Relaxed surfaces of BiPdPr4Se3 (Amm2)

Miller indices refer to the conventional cell with roughly a = 4.5 Å, b = 8.7 Å, c = 12.4 Å. A slab's termination, or an adsorbate's site, needn't be the most stable one. Unless it was free, the lattice is the bulk crystal's, which may come from another functional.

A (001) slab (2 Bi, 2 Pd, 8 Pr and 6 Se atoms), relaxed in r2SCAN+rVV10 with the first 8 atoms held:
18
Lattice="4.4199 0 0 0 8.8171 0 0 0 25.3785" pbc="T T F"
Se 0 4.409 11.135
Bi 0 0 11.28
Pr 2.21 2.417 11.283
Pr 2.21 6.4 11.283
Pr 0 4.409 14.096
Se 2.21 2.175 14.339
Se 2.21 6.642 14.339
Pr 0 0 14.46
Pr 0 0 7.891
Se 2.21 2.27 7.935
Se 2.21 6.548 7.935
Pr 0 4.409 8.291
Pd 2.21 0 9.592
Pd 2.21 4.409 15.975
Pr 2.21 1.953 17.335
Pr 2.21 6.864 17.335
Se 0 0 17.563
Bi 0 4.409 17.8

A (120) slab (8 Bi, 8 Pd, 32 Pr and 24 Se atoms), relaxed in r2SCAN+rVV10 with the first 34 atoms held:
72
Lattice="8.8802 0 0 0.2065 17.7593 0 0 0 28.0453" pbc="T T F"
Pr 4.387 4.559 12.311
Pr 4.49 13.439 12.311
Se 6.797 6.758 12.441
Se 6.9 15.638 12.441
Pr 4.428 -0.001 12.462
Bi 6.689 2.235 12.462
Se 2.334 2.289 12.483
Pr 0.298 4.695 12.462
Se 2.404 6.776 12.462
Pr 4.531 8.879 12.462
Bi 6.793 11.114 12.462
Se 2.437 11.169 12.483
Pr 0.401 13.574 12.462
Se 2.507 15.656 12.462
Pr 0.21 8.785 12.613
Pr 0.313 17.665 12.613
Pd 6.776 4.52 14.023
Pd 6.879 13.4 14.023
Pr 2.187 6.785 15.432
Pr 2.29 15.664 15.432
Se 0.101 0.122 15.583
Se 4.494 0.104 15.563
Pr 2.228 2.225 15.583
Se 0.134 4.515 15.604
Bi 4.489 4.46 15.583
Pr 6.978 6.92 15.583
Se 0.204 9.002 15.583
Se 4.597 8.984 15.563
Pr 2.331 11.104 15.583
Bi 4.593 13.34 15.583
Se 0.237 13.394 15.604
Pr 7.082 15.8 15.583
Pr 6.787 2.131 15.734
Pr 6.891 11.011 15.734
Pd 2.575 0.082 8.151
Bi 8.857 0.087 8.848
Bi 0.227 8.986 8.939
Se 4.633 4.686 9.193
Se 4.681 13.445 9.197
Pr 6.609 2.428 9.299
Pr 6.653 11.158 9.323
Se 4.713 0.107 9.388
Se 0.178 4.635 9.354
Se 4.644 8.91 9.372
Se 0.214 13.402 9.351
Pr 2.542 2.556 9.512
Pr 2.668 11.176 9.522
Pr 2.442 6.744 9.595
Pr 6.826 6.767 9.593
Pr 2.424 15.411 9.581
Pr 6.897 15.555 9.589
Pd 0.083 2.187 10.841
Pd 0.174 11.113 10.864
Pd 4.525 6.736 17.172
Pd 4.572 15.589 17.228
Pr 8.782 0.058 18.46
Pr 4.701 0.315 18.524
Pr 0.12 4.591 18.454
Pr 0.141 9.041 18.45
Pr 4.64 9.216 18.529
Pr 0.169 13.341 18.453
Se 2.312 2.479 18.684
Pr 4.611 4.386 18.74
Se 6.876 6.816 18.693
Se 2.361 11.199 18.667
Pr 4.667 13.166 18.726
Se 6.942 15.614 18.682
Se 6.878 2.38 18.834
Se 6.924 11.195 18.867
Bi 2.391 6.822 19.094
Bi 2.452 15.518 19.189
Pd 2.295 0.343 19.977

A (122) slab (4 Bi, 4 Pd, 16 Pr and 12 Se atoms), relaxed in r2SCAN+rVV10 with the first 18 atoms held:
36
Lattice="7.7021 0 0 2.6554 11.4199 0 0 0 25.4975" pbc="T T F"
Pr 6.326 2.969 10.578
Se 5.308 5.767 10.648
Bi 0.01 0.005 10.712
Pr 4.047 8.458 10.849
Pd 1.378 2.32 11.372
Pr 2.88 4.694 11.96
Se 9.104 7.476 12.049
Se 3.959 1.736 12.086
Pr 7.76 10.272 12.121
Pr 6.326 6.39 13.376
Se 5.308 9.188 13.446
Bi 7.713 3.426 13.51
Pr 1.391 0.459 13.647
Pd 1.378 5.741 14.17
Pr 2.88 8.115 14.758
Se 9.104 10.897 14.847
Pr 5.105 2.274 14.919
Se 3.959 5.157 14.884
Bi 2.677 7.934 7.606
Se 5.181 2.308 7.841
Pr 8.877 10.817 8.023
Pr 3.818 5.049 8.251
Pd 3.982 10.277 8.5
Pr 2.887 1.155 9.301
Se 1.362 4.046 9.298
Se 6.548 9.66 9.372
Pr 7.92 6.927 9.507
Pr 6.587 9.72 16.165
Pr 1.348 3.736 16.32
Se 2.712 1.059 16.356
Bi 7.903 6.762 16.504
Pr 0.067 0.049 17.325
Pr 5.204 5.688 17.368
Pd 9.296 8.912 17.442
Se 4.183 8.54 17.524
Se 6.485 2.816 17.57
